Relaxed structures: P63/mmc Ti2AlC(0001) on Fm-3m BaO(100)

9 cells of Ti2AlC(0001) on 5 of BaO(100), with [1-100] along [001]; the film is strained by +4.3% and +0.4% in the plane and −1.1% along its normal. The learned potential PET-MAD placed the film on the substrate, for up to three pairs of terminations. DFT then relaxed up to 6 Å on each side of the interface, with the rest of the substrate held and the rest of the film rigid, and the same atoms of each slab alone.

The interface (18 Al, 35 Ba, 18 C, 35 O and 36 Ti atoms), relaxed in r2SCAN+rVV10:
142
Lattice="3.9007 3.9007 0 -11.702 7.8013 0 0 0 44.8" pbc="T T F"
Ba -3.901 3.9 6.899
Ba -0.001 3.899 6.899
Ba 3.9 3.899 6.899
Ba -7.802 7.8 6.899
Ba -3.901 7.8 6.899
O -1.955 1.942 7.037
O -5.856 5.843 7.037
O -1.955 5.843 7.037
O -9.757 9.743 7.037
O -5.856 9.743 7.037
Ba -1.947 1.954 9.629
Ba 1.953 1.954 9.629
O -3.908 3.905 9.571
O -0.007 3.905 9.571
O 3.893 3.905 9.571
Ba -5.848 5.855 9.629
Ba -1.947 5.855 9.629
O -7.809 7.806 9.571
O -3.908 7.806 9.571
Ba -5.848 9.755 9.629
Ba 0 0 12.409
O -1.95 1.95 12.409
O 1.95 1.95 12.409
Ba -3.901 3.901 12.409
Ba 0 3.901 12.409
O -5.851 5.851 12.409
O -1.95 5.851 12.409
Ba -7.801 7.801 12.409
Ba -3.901 7.801 12.409
O -5.851 9.752 12.409
O 0 0 15.167
Ba -1.95 1.95 15.167
Ba 1.95 1.95 15.167
O -3.901 3.901 15.167
O 0 3.901 15.167
Ba -5.851 5.851 15.167
Ba -1.95 5.851 15.167
O -7.801 7.801 15.167
O -3.901 7.801 15.167
Ba -5.851 9.752 15.167
Ba 0 0 17.925
O -1.95 1.95 17.925
O 1.95 1.95 17.925
Ba -3.901 3.901 17.925
Ba 0 3.901 17.925
O -5.851 5.851 17.925
O -1.95 5.851 17.925
Ba -7.801 7.801 17.925
Ba -3.901 7.801 17.925
O -5.851 9.752 17.925
Ba -1.914 1.948 20.578
Ba -5.806 5.885 20.607
Ba -1.937 5.86 20.58
Ba -9.739 9.76 20.602
Ba -5.843 9.78 20.565
O -3.911 3.901 20.715
O 0.028 3.925 20.72
O -11.678 7.808 20.677
O -7.783 7.807 20.708
O -3.844 7.84 20.823
Ba 0.039 4.019 23.527
Ba -7.826 7.863 23.543
Ba -3.804 3.82 23.642
Ba -3.822 8.068 23.588
Ba -7.65 11.531 23.76
O 0.294 5.807 25.507
O -7.936 6.218 25.522
O -7.09 9.375 25.501
O -0.572 2.807 25.607
O -2.703 4.96 25.571
Ti -2.308 3.227 26.718
Ti -4.312 5.416 26.75
Ti -1.435 6.173 26.683
Ti -9.659 6.598 26.688
Ti -6.71 7.577 26.722
Ti -8.675 9.76 26.736
Ti -0.114 1.282 26.771
Ti 0.676 4.159 26.765
Ti -3.541 8.609 26.795
C -1.848 1.535 27.911
C 1.208 2.411 27.886
C -4.013 3.698 27.887
C -0.979 4.567 27.926
C -6.15 5.875 27.87
C -3.135 6.734 27.864
C -8.348 8.034 27.87
C -5.31 8.892 27.884
C -7.477 11.075 27.851
Ti 2.498 3.702 28.994
Ti -5.736 4.121 28.993
Ti 0.324 5.888 29.046
Ti -4.881 7.17 28.989
Ti -10.073 8.445 28.98
Ti -7.031 9.331 29.04
Ti -0.551 2.849 29.07
Ti -2.698 4.996 29.056
Ti -7.917 6.322 29.051
Al -0.129 1.081 31.259
Al -2.296 3.248 31.259
Al 0.738 4.115 31.259
Al -4.463 5.415 31.259
Al -1.429 6.282 31.259
Al -9.664 6.715 31.259
Al -6.63 7.582 31.259
Al -3.596 8.449 31.259
Al -8.797 9.749 31.259
Ti -0.553 2.826 33.48
Ti 2.481 3.692 33.48
Ti -5.754 4.126 33.48
Ti -2.72 4.993 33.48
Ti 0.314 5.859 33.48
Ti -7.921 6.293 33.48
Ti -4.887 7.16 33.48
Ti -10.088 8.46 33.48
Ti -7.054 9.327 33.48
C -1.852 1.526 34.611
C 1.182 2.393 34.611
C -4.019 3.693 34.611
C -0.985 4.56 34.611
C -6.186 5.86 34.611
C -3.152 6.727 34.611
C -8.353 8.027 34.611
C -5.319 8.894 34.611
C -7.486 11.061 34.611
Ti -0.118 1.094 35.753
Ti -2.285 3.261 35.753
Ti 0.749 4.128 35.753
Ti -4.452 5.428 35.753
Ti -1.418 6.295 35.753
Ti -9.653 6.728 35.753
Ti -6.619 7.595 35.753
Ti -3.585 8.461 35.753
Ti -8.786 9.762 35.753
Al -0.529 2.842 37.96
Al 2.505 3.708 37.96
Al -5.73 4.142 37.96
Al -2.696 5.009 37.96
Al 0.338 5.875 37.96
Al -7.897 6.309 37.96
Al -4.863 7.176 37.96
Al -10.064 8.476 37.96
Al -7.03 9.343 37.96

The strained slab of P63/mmc Ti2AlC(0001) alone (18 Al, 18 C and 36 Ti atoms), relaxed in r2SCAN+rVV10:
72
Lattice="3.9007 3.9007 0 -11.702 7.8013 0 0 0 25.6" pbc="T T F"
Ti -0.045 1.145 7.202
Ti -2.212 3.312 7.202
Ti 0.821 4.178 7.202
Ti -4.379 5.479 7.202
Ti -1.346 6.345 7.202
Ti -9.58 6.779 7.202
Ti -6.546 7.646 7.202
Ti -3.513 8.512 7.202
Ti -8.713 9.813 7.202
C -1.782 1.573 8.276
C 1.252 2.44 8.276
C -3.949 3.74 8.276
C -0.915 4.607 8.276
C -6.116 5.907 8.276
C -3.082 6.774 8.276
C -8.283 8.075 8.276
C -5.249 8.941 8.276
C -7.416 11.108 8.276
Ti -0.48 2.875 9.443
Ti 2.554 3.742 9.443
Ti -5.681 4.175 9.443
Ti -2.647 5.042 9.443
Ti 0.387 5.909 9.443
Ti -7.848 6.342 9.443
Ti -4.814 7.209 9.443
Ti -10.015 8.509 9.443
Ti -6.981 9.376 9.443
Al -0.069 1.121 11.678
Al -2.236 3.288 11.678
Al 0.798 4.155 11.678
Al -4.403 5.455 11.678
Al -1.369 6.322 11.678
Al -9.604 6.755 11.678
Al -6.57 7.622 11.678
Al -3.536 8.489 11.678
Al -8.737 9.789 11.678
Ti -0.492 2.866 13.9
Ti 2.542 3.733 13.9
Ti -5.693 4.166 13.9
Ti -2.659 5.033 13.9
Ti 0.375 5.9 13.9
Ti -7.86 6.333 13.9
Ti -4.826 7.2 13.9
Ti -10.027 8.5 13.9
Ti -6.993 9.367 13.9
C -1.791 1.566 15.031
C 1.242 2.433 15.031
C -3.958 3.733 15.031
C -0.925 4.6 15.031
C -6.125 5.9 15.031
C -3.092 6.767 15.031
C -8.293 8.067 15.031
C -5.259 8.934 15.031
C -7.426 11.101 15.031
Ti -0.057 1.134 16.173
Ti -2.225 3.301 16.173
Ti 0.809 4.168 16.173
Ti -4.392 5.468 16.173
Ti -1.358 6.335 16.173
Ti -9.592 6.768 16.173
Ti -6.559 7.635 16.173
Ti -3.525 8.502 16.173
Ti -8.726 9.802 16.173
Al -0.469 2.882 18.38
Al 2.565 3.749 18.38
Al -5.669 4.182 18.38
Al -2.636 5.049 18.38
Al 0.398 5.916 18.38
Al -7.836 6.349 18.38
Al -4.803 7.216 18.38
Al -10.003 8.516 18.38
Al -6.97 9.383 18.38
